Relaxed point defects in CuGeSiP3 (Cm)

Each is one defect in a periodic cell, named by the atoms that it adds and removes. Nearby atoms may have rearranged, and its site needn't be the most stable one. Unless it was free, the lattice is the bulk crystal's, which may come from another functional.

One P vacancy (Cu9Ge9P26Si9, charge -2, atomic moments summing to 0.6 μB), loosely relaxed in r2SCAN:
53
Lattice="-10.0797 0 -4.8083 0 11.1915 0 8.4596 5.5957 -4.8047" pbc="T T T"
Cu -1.622 5.597 -9.549
P -2.079 7.47 -8.359
P -2.097 11.178 -8.425
P -2.056 14.866 -8.347
Ge -4.361 7.474 -8.053
Ge -4.338 14.929 -8.058
Ge -4.377 11.189 -8.043
P -5.051 5.603 -6.784
P 1.203 11.222 -6.772
P 1.123 7.493 -6.738
P -5.012 9.331 -6.731
P -5.006 13.061 -6.749
P 1.128 14.954 -6.722
Si -1.051 11.201 -6.465
Si -1.136 3.955 -6.28
Si -1.137 7.299 -6.305
P -7.833 3.712 -5.315
P -7.833 7.433 -5.302
P 4.513 7.432 -5.261
P -1.626 9.32 -5.288
P -7.831 11.171 -5.257
P 4.542 11.155 -5.278
P -1.621 13.05 -5.297
P 4.529 14.882 -5.264
Cu 2.309 3.759 -4.803
Cu 2.295 7.494 -4.816
Cu -3.854 9.38 -4.807
Cu 2.307 11.221 -4.808
Cu -3.852 13.045 -4.822
Cu -4.226 5.623 -4.726
Ge -0.806 5.573 -3.804
P 1.648 5.619 -3.711
P -4.354 3.694 -3.638
P -4.374 7.519 -3.606
P 1.763 9.343 -3.633
P -4.399 11.203 -3.613
P 1.755 13.064 -3.636
Ge -6.663 3.744 -3.272
Ge -6.67 0.023 -3.189
Ge -6.674 7.526 -3.244
Ge -0.518 9.288 -3.211
Ge -0.529 13.049 -3.217
P -1.112 3.754 -1.989
P -1.07 7.358 -1.992
P -1.109 11.163 -1.902
Si 2.728 5.589 -1.809
Si -3.309 3.683 -1.676
Si -3.29 7.444 -1.676
Si 2.802 9.317 -1.698
Si -3.357 11.162 -1.671
Si 2.809 13.034 -1.709
Cu 0.003 3.75 -0.024
Cu 0.011 7.476 -0.011

One P vacancy (Cu9Ge9P26Si9, charge -1), loosely relaxed in HSE06:
53
Lattice="-10.0797 0 -4.8083 0 11.1915 0 8.4596 5.5957 -4.8047" pbc="T T T"
Cu -1.649 5.605 -9.526
P -2.169 7.472 -8.401
P -2.154 11.183 -8.411
P -2.166 14.892 -8.397
Ge -4.415 11.139 -8.023
P 1.173 7.352 -6.876
P -5.039 5.606 -6.777
P 1.15 11.169 -6.774
P -5.083 13.013 -6.783
P 1.135 14.985 -6.831
P -5 9.326 -6.636
Si -1.079 7.465 -6.492
Si -1.096 11.148 -6.484
Si -1.096 14.909 -6.485
P 4.584 7.326 -5.384
P -7.838 3.704 -5.301
P -1.67 5.592 -5.274
P -7.838 7.448 -5.288
P 4.538 11.14 -5.284
P -7.915 11.165 -5.316
P 4.558 14.946 -5.308
P -1.715 9.34 -5.226
P -1.648 12.996 -5.241
Cu -3.875 1.992 -4.892
Cu 2.323 7.419 -4.914
Cu 2.295 14.945 -4.872
Cu -3.937 5.721 -4.781
Cu 2.287 11.176 -4.806
Cu 8.453 13.06 -4.807
Cu -4.145 9.929 -4.095
P 1.814 9.244 -3.675
P 1.774 13.069 -3.676
P -4.436 3.755 -3.615
P 1.768 5.586 -3.646
P -4.437 7.644 -3.595
Ge -6.407 11.116 -3.498
Ge -0.49 5.591 -3.252
Ge 5.636 7.486 -3.264
Ge -6.713 3.69 -3.245
Ge -6.716 7.48 -3.222
Ge -0.44 9.336 -3.249
Ge -0.466 13.004 -3.214
Ge 5.65 14.914 -3.248
P -1.123 3.712 -1.979
P -1.124 7.46 -1.972
Si -3.321 11.073 -1.989
P -1.048 11.157 -1.899
Si -3.363 3.661 -1.685
Si 2.796 5.584 -1.706
Si -3.37 7.458 -1.657
Si 2.811 9.328 -1.712
Si 2.756 13.004 -1.715
Cu -0.004 3.743 -0.005

One P vacancy (Cu9Ge9P26Si9, atomic moments summing to 0.6 μB), loosely relaxed in HSE06:
53
Lattice="-10.0797 0 -4.8083 0 11.1915 0 8.4596 5.5957 -4.8047" pbc="T T T"
Cu -1.647 5.601 -9.529
P -2.164 7.47 -8.409
P -2.155 11.183 -8.417
P -2.164 14.895 -8.401
Ge -4.419 11.142 -8.021
P 1.172 7.341 -6.89
P -5.028 5.612 -6.772
P 1.141 11.165 -6.792
P -5.071 13.021 -6.78
P 1.126 14.977 -6.841
P -4.989 9.327 -6.639
Si -1.075 7.468 -6.497
Si -1.099 11.141 -6.486
Si -1.099 14.905 -6.481
P 4.592 7.316 -5.386
P -7.84 3.715 -5.301
P -1.671 5.596 -5.281
P -7.843 7.466 -5.288
P 4.546 11.132 -5.284
P -7.914 11.176 -5.314
P 4.565 14.939 -5.305
P -1.721 9.335 -5.235
P -1.656 12.991 -5.249
Cu -3.876 1.983 -4.883
Cu 2.327 7.411 -4.914
Cu 2.291 14.943 -4.877
Cu -3.932 5.722 -4.776
Cu 8.458 9.337 -4.804
Cu 2.289 11.173 -4.822
Cu 8.454 13.061 -4.801
Cu -4.149 9.92 -4.09
P 1.803 9.225 -3.668
P 1.765 13.053 -3.666
P -4.43 3.753 -3.62
P 1.76 5.568 -3.633
P -4.432 7.642 -3.598
Ge -6.399 11.11 -3.495
Ge -0.516 5.605 -3.251
Ge 5.639 7.49 -3.266
Ge -0.464 9.347 -3.255
Ge -6.703 3.687 -3.247
Ge -6.706 7.48 -3.227
Ge -0.489 13.018 -3.219
Ge 5.652 14.919 -3.246
P -1.122 3.719 -1.968
P -1.126 7.472 -1.962
Si -3.328 11.069 -1.99
P -1.053 11.165 -1.898
Si -3.366 3.658 -1.687
Si 2.814 5.599 -1.685
Si -3.374 7.455 -1.659
Si 2.828 9.342 -1.703
Si 2.773 13.015 -1.7

One P vacancy (Cu9Ge9P26Si9, charge -3), loosely relaxed in HSE06:
53
Lattice="-10.0797 0 -4.8083 0 11.1915 0 8.4596 5.5957 -4.8047" pbc="T T T"
Cu -1.611 13.102 -9.604
Cu -1.672 5.711 -9.542
P -2.152 11.216 -8.404
P -2.174 14.959 -8.422
P -2.297 7.528 -8.346
Ge -4.412 11.151 -7.945
P -5.058 5.689 -6.84
P 1.09 7.381 -6.827
P 1.156 11.16 -6.755
P -5.084 13.098 -6.848
P 1.151 14.991 -6.845
Si -1.134 7.504 -6.508
Si -1.093 11.138 -6.479
Si -1.082 14.927 -6.514
Si -7.194 9.427 -6.4
P -4.931 9.522 -6.34
P 4.558 7.094 -5.556
P 4.546 14.917 -5.398
P -7.856 3.731 -5.292
P -1.678 5.588 -5.283
P -7.813 7.479 -5.269
P 4.57 11.042 -5.253
P -1.628 13.012 -5.265
P -1.684 9.328 -5.205
P -7.881 11.243 -5.201
Cu -3.856 2.034 -4.974
Cu 2.327 7.402 -4.916
Cu 2.296 14.923 -4.866
Cu -3.954 5.643 -4.834
Cu 8.431 9.343 -4.795
Cu 2.31 11.145 -4.782
Cu -3.962 9.743 -4.24
P -4.476 3.707 -3.627
P 1.746 5.569 -3.634
P -4.421 7.512 -3.584
P 1.917 9.217 -3.589
P 1.779 13.048 -3.649
Ge -6.232 11.204 -3.398
Ge 5.619 3.823 -3.312
Ge 5.431 7.718 -3.322
Ge -6.744 3.658 -3.221
Ge -0.515 5.55 -3.249
Ge -6.7 7.464 -3.201
Ge -0.366 9.332 -3.234
Ge -0.469 12.984 -3.214
Si -3.393 10.956 -2.251
P -1.166 3.671 -1.967
P -1.114 7.438 -1.974
P -1.096 11.136 -1.929
Si -3.422 3.508 -1.693
Si 2.806 5.6 -1.705
Si 2.766 13.022 -1.684
Si -3.365 7.375 -1.64
